Relaxed structures: amorphous Si33Sr29B21Al17 oxide

A learned potential made each cell by melting and quenching, and DFT then relaxed it at 0 K.

A cell of the glass, with its volume free (Al7B9O62Si13Sr12), relaxed in r2SCAN+rVV10:
103
Lattice="11.1667 0 0 0 11.1667 0 0 0 11.1667" pbc="T T T"
Sr 6.749 0.428 0.032
O 8.662 2.126 0.008
O 9.375 5.385 0.197
B 3.481 1.071 0.271
O 9.354 8.262 0.315
O 4.25 2.195 0.694
O 1.057 5.19 0.73
O 1.538 7.746 0.749
O 2.309 0.814 0.856
O 5.099 4.705 0.94
Sr 10.731 0.6 1.026
O 5.717 7.625 1.031
Al 9.331 6.787 1.253
Sr 7.475 4.098 1.458
Si 1.014 6.565 1.718
O 5.318 10.56 1.693
O 8.425 0.071 1.814
O 7.687 6.621 1.903
B 6.724 7.553 2.015
Sr 2.754 9.706 2.002
Sr 2.029 3.044 2.174
O 10.698 6.747 2.309
O 10.824 2.604 2.675
O 0.429 10.152 2.662
O 2.183 6.374 2.838
O 6.692 8.474 3.023
Si 5.794 9.884 3.035
Si 8.332 0.155 3.374
O 3.889 4.338 3.497
O 8.937 4.301 3.635
O 2.422 1.294 3.825
Si 9.797 2.903 3.834
O 6.173 3.463 3.864
O 6.82 10.922 3.898
O 8.741 1.638 4.01
O 4.59 9.672 4.058
Si 10.929 9.964 4.083
B 4.897 3.812 4.218
Al 2.712 5.461 4.216
O 9.295 10.271 4.182
O 1.385 4.332 4.536
Sr 4.699 0.971 4.619
O 8.768 6.484 4.643
B 8.502 5.16 4.682
O 11.136 8.542 4.805
O 0.245 0.097 5.046
Si 1.706 0.827 5.175
O 10.412 3.081 5.394
Al 9.96 7.465 5.463
O 4.704 3.437 5.577
O 3.314 6.085 5.692
Si 0.775 3.556 5.785
O 7.823 4.616 5.751
Sr 6.449 8.604 5.846
Al 6.519 3.422 5.864
O 2.651 10.979 5.94
O 6.954 1.73 6.176
O 1.515 2.155 6.168
Sr 9.443 0.746 6.441
O 10.531 6.279 6.64
O 8.963 8.407 6.574
O 4.113 8.696 6.825
O 4.936 0.282 7.043
Al 3.292 7.201 6.992
O 7.414 10.491 7.108
O 1.029 4.43 7.172
Al 3.603 10.301 7.185
Si 6.493 0.595 7.275
Sr 3.577 4.03 7.642
O 6.378 6.969 7.646
O 6.17 3.813 7.712
Si 0.532 5.936 7.688
O 1.668 7.086 7.716
B 9.246 8.981 7.772
Sr 8.429 5.818 7.976
O 10.04 10.077 7.989
O 4.142 6.411 8.369
B 5.443 6.817 8.565
O 6.694 1.349 8.733
O 2.89 10.297 8.759
O 9.788 1.179 8.854
Si 6.845 2.969 8.897
O 8.437 3.405 8.898
O 8.859 8.218 8.902
O 11.108 5.841 9.191
B 10.03 10.939 9.315
Sr 1.069 8.719 9.717
Si 9.484 2.458 9.848
O 3.59 4.021 10.017
O 5.717 6.965 9.964
B 3.499 10.256 9.994
O 8.77 10.542 10.069
O 11.15 10.723 10.078
O 10.856 3.234 10.172
Si 8.54 8.977 10.328
O 6.181 3.208 10.357
O 4.092 0.304 10.451
O 6.919 8.934 10.618
Al 10.923 4.89 10.704
O 3.461 9.139 10.732
B 6.111 7.866 10.896
Si 4.703 3.576 11.064
Sr 3.544 6.383 11.121

A cell of the glass, with its volume free (Al6B8O58Si13Sr11), relaxed in r2SCAN+rVV10:
96
Lattice="11.1343 0 0 0 11.1343 0 0 0 11.1343" pbc="T T T"
Si 7.735 1.516 0.323
O 2.647 9.666 0.251
Si 7.047 7.01 0.43
O 1.539 5.257 0.75
O 6.732 0.531 1.015
O 9.469 4.349 1.084
O 5.886 6.278 1.305
O 8.996 1.831 1.362
Si 4.287 6.472 1.444
Al 10.616 9.946 1.433
O 8.269 7.441 1.461
Sr 10.74 6.384 1.564
O 4.604 10.518 1.645
Si 3.379 9.517 1.698
O 0.271 0.331 1.84
O 3.901 7.988 1.794
O 9.014 9.902 1.997
Si 9.657 3.125 2.099
Sr 2.474 3.348 2.169
O 0.35 8.604 2.166
O 0.063 2.603 2.374
Al 6.174 10.749 2.37
O 3.701 5.554 2.64
Si 8.235 8.634 2.645
B 0.136 1.239 2.809
O 6.719 9.162 2.878
O 2.484 9.794 3.025
O 8.976 3.446 3.546
Si 1.273 8.826 3.484
O 10.541 5.279 3.628
O 6.376 0.521 3.881
O 1.75 7.386 3.995
O 8.853 8.057 3.99
O 0.076 1.041 4.149
O 3.822 1.389 4.186
B 9.521 4.639 4.186
Al 2.966 6.132 4.16
O 2.226 4.553 4.589
O 0.351 9.553 4.623
Si 5.117 0.788 4.902
Si 10.791 10.944 5.177
Sr 8.004 1.922 5.28
O 9.218 10.93 5.334
O 8.958 4.971 5.363
O 4.138 6.469 5.399
O 6.178 5.207 5.455
Sr 10.43 7.139 5.598
Sr 7.309 9.246 5.62
B 1.459 4.722 5.735
O 4.994 10.415 5.698
B 4.935 5.443 5.945
O 5.661 1.796 6.074
Sr 3.257 2.553 6.191
O 1.04 3.483 6.275
Al 7.625 5.565 6.32
O 1.287 5.856 6.397
O 0.431 0.145 6.594
O 7.897 7.194 6.786
B 4.156 10.083 6.772
O 2.978 10.88 6.794
O 4.419 4.761 7.018
O 10.069 3.107 7.11
O 1.269 8.818 7.234
B 0.271 3.192 7.366
Si 1.547 10.433 7.432
O 7.745 4.377 7.678
O 4.388 9.141 7.694
Sr 3.152 6.786 7.764
O 8.067 1.844 7.914
Si 8.833 3.288 8.143
O 10.545 7.566 8.075
O 7.925 10.242 8.058
B 0.601 8.067 8.28
Sr 5.661 3.028 8.441
O 3.38 2.561 8.633
O 0.779 2.896 8.597
Si 7.609 0.477 8.787
Sr 8.395 8.036 8.932
O 1.455 10.756 9.016
O 6.083 0.736 9.183
O 1.388 7.944 9.427
Si 2.202 3.175 9.495
O 9.38 3.575 9.615
O 2.343 4.835 9.623
Sr 4.989 10.012 10.102
O 8.501 0.754 10.194
Al 1.335 9.486 10.27
Sr 11.026 1.268 10.452
O 7.785 5.9 10.591
O 6.537 8.219 10.653
Al 8.355 4.285 10.849
O 1.93 2.536 10.941
B 2.431 5.407 10.909
O 10.887 9.848 10.871
O 7.164 2.985 11.006
O 3.661 6.057 11.114

A cell of the glass, with its volume free (Al7B9O62Si13Sr12), relaxed in r2SCAN+rVV10:
103
Lattice="11.1166 0 0 0 11.1166 0 0 0 11.1166" pbc="T T T"
Sr 6.042 5.561 0.41
O 5.902 9.807 0.452
Sr 7.194 1.105 0.795
O 2.808 1.913 0.794
O 8.765 10.337 0.806
Si 4.39 10.181 0.934
O 10.438 2.072 0.964
Si 9.422 3.3 1.075
O 10.308 4.649 1.305
B 9.53 5.799 1.437
O 8.212 5.799 1.489
O 10.201 7.012 1.479
O 1.494 6.845 1.689
O 3.482 9.187 1.727
O 4.711 0.451 1.867
B 0.341 7.459 1.922
Sr 8.16 8.282 2.068
Si 3.542 1.608 2.189
O 8.3 2.99 2.194
O 4.363 5.305 2.23
O 0.253 8.763 2.407
O 4.449 2.899 2.625
B 3.812 4.159 2.555
O 2.405 4.083 2.792
O 5.901 8.367 3.183
O 2.505 1.032 3.257
Sr 3.293 7.41 3.303
O 7.586 0.828 3.633
Al 7.936 2.579 3.85
Sr 5.587 10.636 4.015
O 10.734 11.088 3.986
Al 10.851 9.019 4.056
Al 1.016 1.006 4.157
Si 1.823 4.016 4.31
O 0.676 2.785 4.421
O 7.611 6.754 4.411
O 9.056 9.36 4.433
O 10.582 7.222 4.495
Al 9.052 0.281 4.579
O 1.007 5.39 4.615
Si 6.219 7.587 4.571
O 7.21 3.896 4.711
B 10.873 5.977 4.782
O 9.297 2.108 4.938
O 4.957 6.761 5.07
O 1.227 9.145 5.064
O 9.856 4.976 5.187
Al 8.052 5.329 5.279
O 2.976 3.728 5.351
O 3.475 9.855 5.414
B 2.105 10.119 5.375
Al 10.422 3.266 5.547
O 6.65 8.889 5.585
O 1.67 0.291 5.689
Si 8.226 9.227 5.924
Sr 5.098 4.568 6.012
O 4.936 0.546 6.084
O 8.394 10.858 6.199
B 4.187 10.61 6.423
O 7.413 5.504 6.912
O 0.149 3.164 7.045
Sr 2.775 2.048 7.072
O 8.86 8.355 7.069
Sr 11.02 9.439 7.487
O 0.249 7.049 7.662
O 3.968 10.266 7.707
Sr 6.797 0.914 7.895
O 4.912 3.037 7.91
O 3.487 7.908 8.01
O 8.172 2.789 8.092
B 6.785 5.63 8.094
B 3.085 9.236 8.124
O 5.539 6.206 8.172
Si 0.198 3.918 8.486
O 1.37 5.042 8.48
O 1.918 9.61 8.604
B 0.892 6.433 8.652
O 9.887 4.646 8.877
Si 4.652 7.347 8.994
O 5.615 8.667 9.13
Si 8.466 3.838 9.199
Sr 9.334 7.109 9.199
O 7.387 5.137 9.259
O 3.251 1.851 9.401
Si 4.738 2.755 9.509
O 0.511 2.848 9.63
O 7.654 10.151 9.601
O 9.587 0.687 9.802
O 0.911 6.829 9.949
O 10.221 9.237 9.871
O 5.851 1.709 10.042
Si 6.655 9.042 10.291
O 4.144 6.857 10.416
Si 9.164 10.339 10.367
Al 10.934 1.515 10.514
O 4.474 3.99 10.479
O 1.166 0.412 10.556
Si 2.669 0.952 10.596
O 8.526 3.377 10.783
O 7.422 7.758 10.822
O 3.577 10.724 10.754
Sr 1.454 8.957 10.961
Sr 2.337 5.19 11.098

A cell of the glass, with its volume free (Al7B7O58Si13Sr11), relaxed in r2SCAN+rVV10:
96
Lattice="10.9468 0 0 0 10.9468 0 0 0 10.9468" pbc="T T T"
O 5.2 7.252 0.13
O 10.348 7.851 0.214
O 4.623 3.184 0.422
B 0.877 10.568 0.369
O 9.4 5.508 0.901
Si 10.768 6.405 0.857
O 9.228 1.378 1.101
Sr 3.754 8.93 1.065
Si 9.689 9.123 1.055
Si 7.979 2.472 1.322
O 0.026 10.107 1.372
O 6.539 1.745 1.469
Sr 7.133 7.16 1.513
Si 5.327 2.925 1.838
O 2.555 4.516 1.933
O 3.336 0.191 1.968
O 5.819 9.128 2.235
O 0.25 6.469 2.412
O 9.029 8.635 2.407
O 6.178 4.147 2.457
O 3.137 6.786 2.576
O 8.57 3.137 2.674
B 3.216 5.376 2.678
B 4.088 0.776 2.855
Sr 0.155 3.912 2.872
O 4.413 2.155 2.975
Al 1.603 6.96 3.409
Al 7.659 4.38 3.641
O 7.443 6.146 3.62
Sr 9.522 0.695 3.67
Si 5.721 9.698 3.7
O 4.738 0.07 3.933
O 3.773 4.926 3.965
O 0.95 8.356 4.115
O 7.18 10.238 4.231
Sr 9.482 7.114 4.284
O 1.578 5.579 4.516
O 9.38 4.667 4.589
O 5.126 8.589 4.727
O 10.627 2.592 4.84
B 2.688 4.85 4.816
O 6.75 3.723 5.084
Sr 5.637 6.157 5.158
O 0.046 10.606 5.234
Si 0.902 9.293 5.433
B 7.852 10.235 5.437
B 10.002 3.714 5.512
Sr 4.941 1.827 5.849
O 8.314 0.403 5.948
O 2.735 3.995 5.899
O 8.229 8.927 5.888
O 2.39 9.501 5.972
Al 4.004 8.862 6.056
O 0.061 4.415 6.44
O 3.843 7.15 6.442
O 8.986 3.193 6.512
O 10.809 8.323 6.463
Si 7.447 3.639 6.565
Si 1.505 4.133 7.034
O 4.923 10.049 7.042
Sr 10.412 1.218 7.05
O 7.375 5.262 7.061
Si 9.316 8.695 7.069
O 6.513 2.749 7.489
O 8.838 7.309 7.79
O 1.514 2.702 7.872
O 1.945 5.399 7.985
Al 3.185 6.71 7.958
B 2.485 1.638 8.123
O 3.775 1.976 8.161
O 9.495 9.791 8.197
O 1.925 0.388 8.277
Si 8.112 5.947 8.329
O 2.434 8.177 8.602
O 5.798 8.165 8.601
Si 5.461 9.763 8.55
Sr 0.256 7.055 8.836
O 9.33 5.137 8.99
O 4.392 5.92 8.962
O 6.78 10.641 8.959
Al 2.564 9.885 9.092
Al 8.472 10.531 9.422
O 9.36 1.127 9.466
O 7.049 6.177 9.538
Sr 5.786 2.012 9.63
Si 5.545 6.872 9.591
O 4.26 10.111 9.598
Sr 2.671 4.215 10.465
Al 9.29 4.352 10.534
Si 10.21 1.656 10.74
O 10.619 3.218 10.711
O 1.719 9.754 10.658
O 0.892 5.823 10.787
O 0.699 0.93 10.931
O 7.899 3.352 10.901
O 8.644 9.723 10.932

A cell of the glass, with its volume free (Al7B9O61Si13Sr11), relaxed in r2SCAN+rVV10:
101
Lattice="11.2893 0 0 0 11.2893 0 0 0 11.2893" pbc="T T T"
Sr 4.424 0.969 0.015
Al 1.306 2.287 0.096
O 7.869 5.362 0.129
O 3.399 7.815 0.061
O 6.089 2.766 0.158
Si 4.107 9.257 0.379
Si 9.616 0.904 0.485
O 10.984 1.734 0.499
Sr 10.003 4.405 0.647
B 7.237 6.192 0.912
O 8.524 1.975 1.072
Sr 3.33 5.229 1.087
O 3.179 10.368 1.051
O 2.611 2.183 1.256
O 5.927 6.16 1.309
Si 6.899 2.179 1.41
O 9.798 10.811 1.404
O 8.002 7.348 1.516
O 5.269 8.92 1.481
O 6.268 0.749 1.858
Sr 7.36 9.938 2.275
Al 5.385 7.422 2.394
O 6.943 3.289 2.643
O 1.855 4.2 2.747
B 8.655 7.139 2.687
Si 2.673 2.842 2.776
O 4.319 3.264 2.769
B 10.158 10.575 2.775
O 3.808 6.86 2.901
O 0.023 9.804 2.924
O 9.076 5.868 3.021
Sr 3.492 10.818 3.4
O 8.995 8.202 3.505
Si 5.675 3.451 3.645
O 6.387 8.03 3.655
O 9.301 10.936 3.724
O 2.441 1.646 3.817
O 1.615 7.863 3.93
B 9.381 5.5 4.331
Si 3.098 7.24 4.31
Si 0.722 9.187 4.283
O 9.648 4.2 4.499
O 5.885 2.109 4.642
O 5.583 4.738 4.588
O 3.928 8.535 4.945
O 1.608 10.281 5.021
Si 9.388 8.062 5.103
Al 5.724 8.426 5.183
O 9.422 6.437 5.342
O 10.862 8.661 5.319
O 3.116 6.05 5.384
O 6.004 10.205 5.4
Sr 8.119 0.804 5.485
O 10.105 2.157 5.553
B 9.795 3.445 5.652
O 4.198 0.418 5.768
Sr 1.122 1.321 5.759
Si 4.831 1.935 5.88
O 3.819 3.144 5.948
Al 4.335 4.869 5.876
O 8.41 8.744 6.177
O 6.062 7.262 6.349
B 5.043 10.674 6.258
O 9.531 4.067 6.878
O 5.869 1.692 7.149
Sr 2.497 9.147 7.264
O 4.975 5.162 7.481
O 4.804 10.161 7.485
O 8.735 10.921 7.56
O 2.031 0.161 7.729
Si 5.79 6.554 7.773
Si 8.573 9.313 7.753
O 2.143 2.824 8.064
O 8.409 2.107 8.159
O 11.144 2.475 8.204
B 0.908 3.398 8.216
Si 9.637 3.125 8.253
O 0.685 4.729 8.316
B 5.486 1.21 8.399
Sr 9.536 6.203 8.35
O 9.832 8.612 8.448
O 7.158 6.161 8.521
O 4.856 7.624 8.616
O 7.238 9.203 8.648
Si 2.536 1.33 8.666
O 4.194 1.41 8.822
Al 8.155 0.571 8.937
Al 5.521 9.219 8.853
O 6.409 0.695 9.235
O 9.375 4.031 9.536
O 1.955 8.353 9.486
Sr 6.836 4.055 9.583
Al 0.978 5.359 9.947
O 2.554 6.085 10.111
O 2.042 1.26 10.184
B 2.657 7.449 10.209
O 4.836 9.855 10.334
O 9.113 0.294 10.366
O 10.986 6.417 10.471
Sr 11.089 8.812 10.477
O 1.073 3.965 10.996

A cell of the glass, with its volume free (Al6B8O59Si13Sr12), relaxed in r2SCAN+rVV10:
98
Lattice="11.2096 0 0 0 11.2096 0 0 0 11.2096" pbc="T T T"
O 4.004 6.961 0.062
B 3.04 6.047 0.158
Si 3.936 3.608 0.285
O 1.729 0.159 0.377
Sr 7.271 3.967 0.454
O 8.536 8.129 0.919
O 3.202 4.91 1
Sr 8.047 10.601 1.028
B 7.877 6.78 1.196
O 10.999 2.038 1.321
O 4.967 2.969 1.37
O 6.521 7.026 1.612
O 10.396 10.442 1.579
Al 0.471 0.419 1.657
O 2.072 8.487 1.69
Sr 4.423 8.816 1.901
O 8.574 5.811 1.989
Sr 10.923 4.859 2.244
O 10.946 7.375 2.268
B 4.977 2.31 2.624
B 5.859 6.35 2.611
O 6.016 1.373 2.65
Si 1.206 7.768 2.822
O 6.221 5.031 2.922
O 6.492 10.015 3.008
O 1.408 0.204 3.109
O 4.914 6.961 3.342
Sr 3.587 4.95 3.524
Al 7.848 5.362 3.527
O 1.759 6.437 3.536
O 4.148 2.615 3.604
Sr 9.623 8.853 3.627
Si 6.198 0.193 3.785
O 3.501 9.598 4.021
O 8.762 4.043 4.106
O 0.966 8.961 4.063
Si 1.961 10.283 4.076
O 7.879 6.779 4.529
O 7.547 0.632 4.622
O 4.892 0.206 4.735
O 0.056 4.281 4.724
Sr 5.909 8.239 5.2
B 3.88 10.464 5.177
Si 9.817 4.024 5.35
B 8.221 10.922 5.396
O 2.513 11.061 5.433
O 7.805 9.696 5.69
O 9.542 0.065 5.789
O 3.072 4.852 5.832
Sr 0.896 6.322 5.871
O 10.135 7.871 5.887
Sr 3.501 2.082 5.984
Al 8.803 6.802 6.01
O 9.548 2.703 6.247
O 9.486 5.232 6.437
O 4.344 9.756 6.353
O 5.263 6.208 6.778
Si 9.793 1.266 6.875
Si 3.996 5.158 7.086
O 7.666 7.274 7.285
O 4.739 0.701 7.448
O 0.126 1.159 7.371
B 4.606 10.606 7.447
O 4.667 3.755 7.571
Sr 9.482 9.331 7.754
Si 6.405 6.514 7.988
O 8.782 0.884 8.088
O 3.094 5.792 8.274
O 0.551 6.56 8.387
O 6.936 5.098 8.548
O 4.764 9.889 8.652
Si 0.456 0.744 8.931
Al 5.811 3.769 8.883
O 2.081 0.907 9.103
Sr 9.627 5.412 9.057
Si 1.979 6.674 9.084
O 5.683 7.394 9.07
O 2.647 8.141 9.31
O 11.077 10.513 9.258
Al 7.853 1.248 9.515
O 6.95 2.673 9.5
O 11.049 1.988 9.821
O 9.515 7.971 9.854
Al 4.353 8.108 9.892
Si 5.279 10.659 10.003
O 6.837 11.101 10.01
O 4.896 4.156 10.342
O 4.265 0.582 10.565
Si 2.691 1.015 10.612
O 1.867 6.027 10.623
B 8.734 7.577 10.845
O 8.037 6.361 10.932
O 8.796 1.469 11.035
O 5.111 9.364 10.954
O 2.765 2.579 11.091
O 9.778 3.93 11.139
Sr 0.443 8.974 11.097
Si 10.191 2.364 11.156
